Relaxed structures: amorphous Si63B28Al9 oxynitride with 46% N

A learned potential made each cell by melting and quenching, and DFT then relaxed it at 0 K.

A cell of the glass, with its volume free (Al4B11N27O32Si25), relaxed in r2SCAN+rVV10:
99
Lattice="10.6107 0 0 0 10.6107 0 0 0 10.6107" pbc="T T T"
N 9.183 6.005 0.034
Si 1.588 2.781 0.078
N 8.387 2.951 0.141
B 7.71 6.077 0.126
Si 6.671 2.463 0.216
N 0.953 6.926 0.184
Si 3.277 8.787 0.173
O 4.651 9.583 0.454
Si 6.265 9.883 0.593
Al 9.449 1.515 0.85
O 0.595 1.732 0.764
Al 1.12 5.208 0.756
O 5.935 3.733 0.853
N 2.444 3.977 0.876
N 6.552 0.966 1.031
N 6.984 6.361 1.289
O 4.278 5.503 1.424
B 1.612 7.256 1.437
O 2.68 8.09 1.551
Si 5.863 5.121 1.676
B 3.393 4.507 1.798
N 7.06 9.392 2.032
Si 7.303 0.416 2.5
N 8.946 0.906 2.548
N 1.228 6.221 2.451
Al 7.347 7.704 2.592
O 3.345 4.133 3.121
N 6.059 4.533 3.285
B 0.437 5.789 3.39
O 8.841 7.505 3.583
O 10.096 2.977 3.723
O 6.076 7.215 3.651
O 6.488 0.999 3.796
Si 9.91 1.345 3.82
O 0.835 0.746 4.033
Si 4.625 4.056 4.118
N 10.164 5.306 4.319
Si 6.259 5.831 4.394
B 9.875 3.914 4.679
N 4.395 2.565 4.93
Si 9.01 6.535 4.851
Si 5.626 1.362 5.108
O 7.643 5.792 5.26
N 4.956 5.264 5.363
O 7.368 9.274 5.41
N 9.385 0.883 5.474
Si 0.773 0.224 5.578
O 1.526 6.77 5.655
N 4.899 10.52 5.746
N 0.155 9.297 5.768
N 9.372 3.576 5.989
O 2.676 4.008 5.973
O 5.211 7.738 5.99
Al 8.943 9.661 5.982
B 3.778 3.128 6.138
Si 5.929 9.163 6.123
N 6.739 2.165 6.206
Si 8.467 2.122 6.343
O 9.573 7.197 6.253
Si 2.129 5.459 6.522
Si 0.51 7.804 6.477
N 2.098 0.757 6.597
Si 4.855 6.316 6.679
Si 3.599 10.495 6.885
B 6.013 3.02 7.154
O 3.302 8.947 7.177
O 0.78 5.101 7.329
N 4.522 2.951 7.372
Si 10.289 3.942 7.386
N 3.323 6.246 7.424
O 0.487 2.59 7.726
O 5.974 6.161 7.846
O 6.155 9.229 7.757
O 8.484 9.769 7.842
O 8.682 1.737 7.923
O 6.731 3.907 7.885
Si 1.426 1.35 8.131
Si 2.825 7.721 8.138
N 1.106 7.98 8.103
O 4.104 0.471 8.308
N 0.318 0.095 8.536
O 9.236 4.381 8.487
B 6.598 5.138 8.464
B 7.221 9.319 8.534
Si 9.274 0.457 8.692
Si 4.17 2.03 8.797
N 2.476 2.12 9.33
Si 0.667 9.163 9.341
O 5.557 2.153 9.613
O 3.562 7.733 9.58
O 7.155 5.333 9.688
N 7.27 9.126 9.943
Si 9.221 4.292 10.093
N 9.849 8.521 10.194
O 2.002 9.628 10.187
N 8.957 0.221 10.292
B 8.708 9.416 10.316
O 0.279 4.001 10.365
B 10.138 7.106 10.542

A cell of the glass, with its volume free (Al3B12N27O32Si25), relaxed in r2SCAN+rVV10:
99
Lattice="10.7291 0 0 0 10.7291 0 0 0 10.7291" pbc="T T T"
N 9.875 3.943 0.082
O 5.969 1.27 0.777
N 4.636 9.088 0.788
Si 3.153 10.019 0.795
O 9.767 10.423 0.781
N 3.371 1.016 0.904
N 1.079 5.186 0.863
O 3.553 4.848 1.123
Al 8.214 9.793 1.218
Si 10.216 4.836 1.536
B 2.319 5.404 1.533
O 9.202 6.039 1.764
B 6.075 0.846 2.04
B 4.19 8.527 2.066
N 2.921 9.237 2.305
O 7.332 0.311 2.415
O 8.096 8.587 2.359
Si 3.539 1.385 2.573
O 2.284 6.138 2.713
O 8.649 2.135 2.946
O 5.99 4.062 2.942
N 4.701 7.484 2.922
O 5.085 0.869 2.972
O 10.27 4.084 2.983
Al 8.576 7.104 2.961
O 3.565 2.931 3.118
B 6.495 5.234 3.137
B 8.225 0.906 3.316
B 2.205 9.909 3.335
N 2.264 0.621 3.374
N 6.89 6.413 3.525
Si 3.428 6.624 3.747
B 5.853 7.433 3.838
Si 9.768 2.862 3.888
Si 4.647 3.778 3.952
O 4.141 5.254 4.337
O 1.416 9.294 4.265
O 8.711 0.302 4.415
O 9.424 7.234 4.447
B 1.603 1.255 4.502
N 0.413 2.026 4.461
N 2.971 7.553 5.126
O 5.293 3.011 5.209
N 5.745 8.052 5.151
B 1.705 8.318 5.182
N 9.109 3.062 5.539
O 6.567 10.402 5.569
O 2.246 1.018 5.722
Si 9.774 7.922 5.806
B 5.707 9.381 5.774
Si 8.131 10.574 5.873
Si 0.003 2.515 6.06
N 0.692 8.106 6.14
Si 4.327 7.8 6.184
O 8.859 9.188 6.272
O 0.902 3.742 6.466
N 4.608 9.409 6.726
Si 4.797 2.795 6.766
B 1.658 0.712 6.94
Si 8.186 2.734 6.996
N 0.303 1.203 7.101
O 4.735 1.229 7.064
O 9.77 6.771 7.071
N 8.375 0.977 7.162
N 3.588 3.69 7.296
N 1.896 5.837 7.327
Si 2.054 4.172 7.521
N 4.506 6.769 7.544
Si 0.721 7.015 7.516
O 6.391 3.164 7.571
Si 4.125 10.658 7.797
N 2.372 10.673 7.929
O 7.373 6.236 8.018
Si 9.834 0.655 8.152
N 8.947 3.679 8.187
Al 8.983 5.579 8.168
Si 2.966 6.679 8.333
Si 5.907 6.584 8.602
N 1.786 7.956 8.561
Si 1.452 9.588 8.975
O 1.442 3.791 9.056
O 10.515 5.895 9.109
N 10.511 10.066 9.053
Si 6.115 3.612 9.281
O 5.861 8.015 9.344
N 4.817 10.713 9.42
N 5.641 5.217 9.638
N 9.517 1.386 9.668
O 3.136 5.806 9.685
Si 8.944 2.972 9.802
N 4.634 2.993 9.952
Si 0.515 4.704 10.025
O 7.342 3.033 10.135
Si 5.708 9.363 10.212
B 9.964 0.121 10.26
Si 4.131 4.675 10.322
Si 4.639 1.374 10.523
O 1.992 9.723 10.49
O 7.197 9.79 10.581

A cell of the glass, with its volume free (Al4B11N27O32Si25), relaxed in r2SCAN+rVV10:
99
Lattice="10.442 0 0 0 10.442 0 0 0 10.442" pbc="T T T"
O 8.345 0.615 0.01
B 7.718 3.192 0.022
N 6.331 3.215 0.188
Si 3.225 6.938 0.208
O 4.696 7.718 0.254
O 4.694 4.979 0.925
N 6.457 9.308 1.009
O 2.783 10.076 0.981
N 2.36 3.718 1.053
O 4.555 1.544 1.241
O 0.234 1.634 1.235
N 8.562 3.231 1.22
B 5.535 8.201 1.223
Si 9.026 1.525 1.271
N 2.802 6.32 1.828
Si 1.366 2.595 1.941
O 8.605 8.225 1.894
Si 3.445 4.718 1.98
Si 3.564 0.563 2.057
O 0.728 7.897 2.339
Si 7.604 9.452 2.264
N 8.306 0.604 2.5
Si 8.374 4.397 2.543
O 6.856 5.066 2.612
N 5.486 7.685 2.613
N 9.453 5.738 2.679
N 2.488 1.637 2.829
Si 9.687 7.448 2.819
O 0.766 3.533 3.113
Si 2.038 7.245 3.063
O 4.517 10.225 3.133
Si 6.101 6.294 3.401
N 3.667 3.904 3.516
O 2.965 8.41 3.629
B 3.05 2.623 3.747
Al 0.322 5.06 3.714
Si 4.56 8.695 3.742
O 8.739 3.401 3.9
N 7.139 9.431 3.95
Si 7.939 0.508 4.162
O 4.782 5.963 4.298
N 1.479 6.303 4.38
N 9.487 8.109 4.412
O 7.192 6.709 4.546
O 6.87 1.533 4.806
Si 7.816 8.148 4.82
Si 4.424 4.564 5.012
N 9.267 0.262 5.147
O 3.019 2.362 5.096
O 5.965 3.95 5.157
Si 9.685 3.237 5.256
O 4.953 8.36 5.271
N 0.524 2.088 5.521
N 10.178 4.842 5.64
B 10.439 0.771 5.71
Si 9.803 9.133 5.833
B 1.978 2.013 5.924
Si 6.719 2.735 5.851
Si 0.799 6.19 5.926
N 8.364 3.072 6.529
N 3.822 4.585 6.645
N 8.173 8.525 6.55
N 0.559 10.141 6.594
O 10.206 7.387 6.663
B 4.988 8.085 6.656
O 5.541 2.185 6.942
B 8.836 7.275 7.034
O 5.734 9.476 7.136
N 2.467 1.569 7.185
O 1.735 6.083 7.189
O 3.882 7.453 7.245
Al 9.068 4.706 7.272
O 6.223 7.414 7.309
Al 3.858 2.867 7.453
O 7.769 0.78 7.58
Si 3.292 5.968 7.62
N 8.202 6.204 7.639
B 6.937 8.709 7.572
Al 6.032 0.648 7.688
Si 1.222 0.619 7.944
Si 8.7 1.986 8.013
B 6.771 6.251 8.005
N 10.357 1.763 8.329
O 10.238 4.252 8.41
B 0.43 3.099 8.618
N 6.059 5.455 8.832
O 7.356 8.985 8.898
O 1.705 3.158 9.056
O 8.163 2.981 9.172
N 4.216 3.203 9.338
O 1.742 10.29 9.267
N 5.732 0.677 9.446
N 3.084 5.68 9.39
Si 2.743 4.027 9.881
Si 5.429 4.479 9.946
Si 6.989 10.111 10.033
O 2.237 8.15 10.157
Si 5.196 2.011 10.297
B 2.256 9.511 10.283

A cell of the glass, with its volume free (Al4B11N29O33Si27), relaxed in r2SCAN+rVV10:
104
Lattice="10.7807 0 0 0 10.7807 0 0 0 10.7807" pbc="T T T"
O 1.101 8.198 0.11
Al 0.68 9.86 0.148
Si 7.004 5.226 0.244
Al 6.785 7.736 0.195
N 5.489 4.629 0.788
O 5.324 8.253 0.836
Si 1.31 6.799 0.854
Si 4.064 9.207 1.028
Si 4.543 1.407 1.132
Si 1.689 1.771 1.111
N 1.291 0.124 1.495
N 7.391 6.398 1.46
O 4.553 10.65 1.526
O 3.186 2.182 1.609
N 8.67 2.431 1.613
O 2.764 6.364 1.586
N 5.93 2.155 1.734
O 10.248 4.302 1.736
B 10.036 2.959 1.923
B 5.56 3.587 1.876
N 0.387 2.168 2.167
N 0.281 6.836 2.231
O 3.154 8.71 2.309
B 0.399 0.745 2.48
Si 7.411 1.685 2.55
Al 5.911 5.759 2.634
N 9.036 8.357 2.729
O 7.742 0.106 2.769
Si 8.322 6.81 2.813
Si 10.762 5.28 2.934
Si 3.29 7.205 2.917
B 10.477 8.019 2.939
N 5.461 4.122 3.189
O 4.917 7.056 3.213
O 10.505 0.332 3.597
Si 8.013 9.516 3.59
N 9.32 5.736 3.683
O 6.541 8.871 3.766
O 0.423 8.706 3.874
O 7.237 2.326 4.05
N 1.117 4.632 3.997
N 7.109 6.547 4.13
O 2.705 6.726 4.334
B 6.037 7.652 4.315
Si 5.835 3.115 4.51
Si 10.578 9.969 4.747
N 1.862 2.156 4.783
N 4.635 1.982 4.948
B 1.635 3.59 4.855
B 3.223 1.709 5.101
Si 8.411 5.848 5.076
N 8.903 9.599 5.116
Si 1.68 5.791 5.237
O 5.428 7.726 5.571
O 8.708 4.449 5.83
N 6.285 3.92 5.959
N 2.046 4.282 6.106
N 0.711 6.764 6.071
O 5.525 10.332 6.092
N 3.099 0.709 6.221
Si 1.503 1.233 6.246
N 0.585 10.539 6.18
B 7.707 3.701 6.337
O 8.807 6.942 6.31
Si 4.748 0.923 6.365
Si 8.661 8.701 6.555
Si 5.601 8.838 6.721
Si 10.427 6.936 7.235
B 1.548 3.767 7.359
N 7.193 8.817 7.375
N 1.081 2.345 7.529
N 7.735 2.889 7.488
Si 5.956 3.311 7.544
N 10.064 8.599 7.557
N 5.287 1.755 7.749
Si 0.655 9.632 7.685
O 4.509 8.617 7.882
O 1.948 8.731 8.149
N 8.66 0.06 8.539
O 1.458 4.52 8.514
Si 8.372 1.77 8.566
O 5.255 4.328 8.561
O 10.438 6.091 8.623
Si 7.41 9.679 8.847
N 0.447 0.008 9.029
Si 3.333 8.302 8.957
Si 0.535 1.821 9.099
B 0.718 5.419 9.225
O 6.007 10.417 9.224
Si 5.719 1.228 9.332
O 3.582 6.75 9.412
N 9.712 2.317 9.548
B 9.761 10.607 9.495
Al 4.778 5.509 9.741
N 7.19 1.948 9.847
O 6.411 6.309 9.911
O 7.788 8.692 10.034
O 4.478 1.528 10.295
O 1.531 2.194 10.327
O 3.377 9.285 10.301
O 8.219 4.348 10.517
O 1.034 5.623 10.54
Si 8.439 2.734 10.725
O 9.721 10.181 10.754

A cell of the glass, with its volume free (Al3B12N27O32Si25), relaxed in r2SCAN+rVV10:
99
Lattice="10.7422 0 0 0 10.7422 0 0 0 10.7422" pbc="T T T"
B 0.716 1.302 0.044
O 3.939 1.421 0.151
Si 3.326 5.07 0.254
N 1.618 2.329 0.657
O 0.457 0.073 0.772
N 4.952 8.216 0.908
B 2.933 1.957 1.031
N 1.761 5.104 1.023
N 6.722 1.961 1.105
N 0.104 7.02 1.128
O 9.935 3.879 1.285
B 7.857 8.959 1.311
Si 0.876 3.68 1.384
O 4.304 5.678 1.392
B 1.394 6.471 1.484
O 9.134 8.597 1.497
B 10.335 8.143 1.897
Si 4.024 7.177 1.953
Al 5.122 1.369 2.051
N 2.297 7.337 2.246
Si 5.411 9.086 2.339
N 3.453 2.164 2.373
N 7.104 9.187 2.532
O 4.728 10.504 2.458
Si 7.298 2.477 2.589
B 9.869 3.428 2.601
N 0.488 3.295 3.042
N 0.313 8.761 2.969
B 1.683 8.324 3.204
N 8.65 3.092 3.333
N 4.744 7.866 3.364
O 9.212 10.392 3.479
N 6.129 1.997 3.614
B 2.931 2.104 3.602
B 10.48 9.899 3.688
Si 7.875 9.652 4.028
N 2.341 8.749 4.445
Si 0.918 3.072 4.655
Si 3.752 7.813 4.731
O 0.403 10.479 4.729
N 2.408 2.155 4.837
O 3.366 6.249 4.871
O 6.914 10.587 4.948
Si 8.758 3.076 5.133
O 8.408 8.53 5.116
Si 6.35 1.381 5.19
O 1.314 4.539 5.204
O 10.271 2.517 5.314
O 8.695 4.638 5.545
Si 1.417 9.621 5.653
Si 2.611 5.249 5.893
O 4.976 1.391 5.972
O 4.378 8.374 6.131
N 7.506 2.336 6.153
Al 3.679 2.441 6.367
O 3.693 4.172 6.381
Si 8.257 7.941 6.627
O 6.702 7.399 6.726
N 0.706 8.563 6.832
N 9.409 6.715 6.982
N 1.982 10.499 7.042
Si 8.933 5.07 7.1
N 1.855 6.117 7.131
Si 5.415 8.185 7.324
Si 0.358 7.007 7.379
O 0.708 2.204 7.554
O 10.165 4.175 7.658
B 1.524 9.307 7.803
Si 7.21 2.85 7.884
O 8.257 9.043 7.855
Si 1.878 1.146 8.044
B 0.517 3.463 8.049
N 3.314 1.976 8.13
N 7.569 4.629 8.058
Si 1.839 5.631 8.759
N 5.197 8.78 8.779
O 1.479 4.036 8.859
N 5.827 2.582 8.998
N 0.457 6.534 9.056
O 1.661 8.996 9.096
N 8.151 2.104 9.156
O 9.43 0.012 9.394
Si 8.537 9.359 9.417
O 1.351 0.679 9.501
Si 4.205 2.397 9.472
B 9.311 1.418 9.584
Si 7.393 5.428 9.633
O 3.117 6.022 9.681
O 6.258 6.566 9.809
O 9.917 8.541 9.878
Al 0.508 9.892 10.046
O 8.753 6.197 10.087
Si 5.851 8.148 10.181
O 10.275 2.003 10.285
Si 6.982 2.672 10.318
Si 10.164 6.917 10.285
O 3.939 3.746 10.388
N 7.355 9.041 10.63
O 7.151 4.251 10.716

A cell of the glass, with its volume free (Al4B11N27O32Si25), relaxed in r2SCAN+rVV10:
99
Lattice="10.4685 0 0 0 10.4685 0 0 0 10.4685" pbc="T T T"
N 6.282 7.183 0.206
O 1.923 10.086 0.235
N 3.319 1.872 0.299
Si 2.717 8.702 0.378
B 6.519 5.72 0.601
N 1.469 7.544 0.609
Si 7.345 8.385 0.729
N 9.302 0.186 0.844
N 5.359 4.857 0.759
N 7.883 5.178 0.832
Si 2.167 0.97 1.087
O 0.788 1.812 1.108
B 3.46 2.927 1.342
N 2.502 3.961 1.327
B 7.944 3.94 1.645
Si 9.785 1.619 1.726
O 3.727 8.7 1.653
N 9.228 3.247 1.833
B 5.539 3.707 1.778
O 6.827 3.479 2.235
Si 0.865 7.107 2.171
N 4.537 2.849 2.305
N 7.627 8.889 2.364
Si 9.233 9.717 2.363
O 2.692 0.795 2.608
N 0.453 5.539 2.622
Al 2.238 4.96 2.873
O 2.521 6.811 2.879
N 10.403 8.436 2.86
O 9.563 0.705 3.103
Si 10.164 4.073 3.059
Si 3.687 7.967 3.094
O 5.465 10.368 3.214
Al 4.294 1.201 3.255
N 5.284 7.541 3.486
Si 6.269 9.012 3.51
O 0.755 2.977 3.629
O 7.074 6.046 4.113
O 9.05 4.379 4.191
O 3.034 8.887 4.239
N 2.718 4.476 4.526
B 5.912 6.659 4.491
Si 10.067 8.327 4.564
Al 2.125 2.735 4.75
O 9.03 9.538 4.814
Si 8.449 5.639 4.932
O 3.655 1.464 4.978
O 9.456 6.897 4.967
N 6.733 8.995 5.197
B 7.883 9.828 5.461
O 0.782 8.735 5.553
Si 2.367 8.497 5.668
N 5.557 6.672 5.944
Si 2.441 5.279 5.963
O 2.51 6.919 5.968
O 7.676 2.661 6.122
O 7.756 0.322 6.359
N 1.864 2.093 6.505
B 7.284 3.901 6.547
N 8.107 5.107 6.525
Si 3.147 0.993 6.553
Si 6.485 7.992 6.552
N 3.049 9.656 6.719
O 1.153 4.678 6.811
B 7.862 1.546 6.878
O 6.003 4.047 6.936
O 3.655 4.843 6.918
Si 5.119 5.42 7.058
N 7.909 7.53 7.367
Si 1.082 3.191 7.522
B 8.143 6.121 7.529
O 9.97 2.858 7.597
O 5.542 8.665 7.863
N 4.092 0.904 8.093
Si 4.025 9.639 8.108
O 8.108 1.638 8.229
B 9 2.648 8.502
O 0.574 7.304 8.517
Al 9.387 7.872 8.532
O 9.525 9.656 8.527
N 5.178 6.054 8.653
O 8.684 5.936 8.817
O 1.57 3.1 9.078
O 4.388 3.523 9.073
Si 5.269 7.603 9.304
Si 4.417 1.951 9.481
N 3.831 8.597 9.497
O 8.764 3.393 9.596
N 2.686 5.516 9.673
Si 1.261 6.496 9.725
Si 4.32 4.983 9.761
Si 8.832 9.886 9.923
Si 9.086 4.917 10.066
N 7.075 9.736 10.114
B 6.432 0.463 10.201
N 5.913 1.62 10.151
N 0.268 5.167 10.248
Si 1.695 4.19 10.287
O 8.867 8.187 10.452
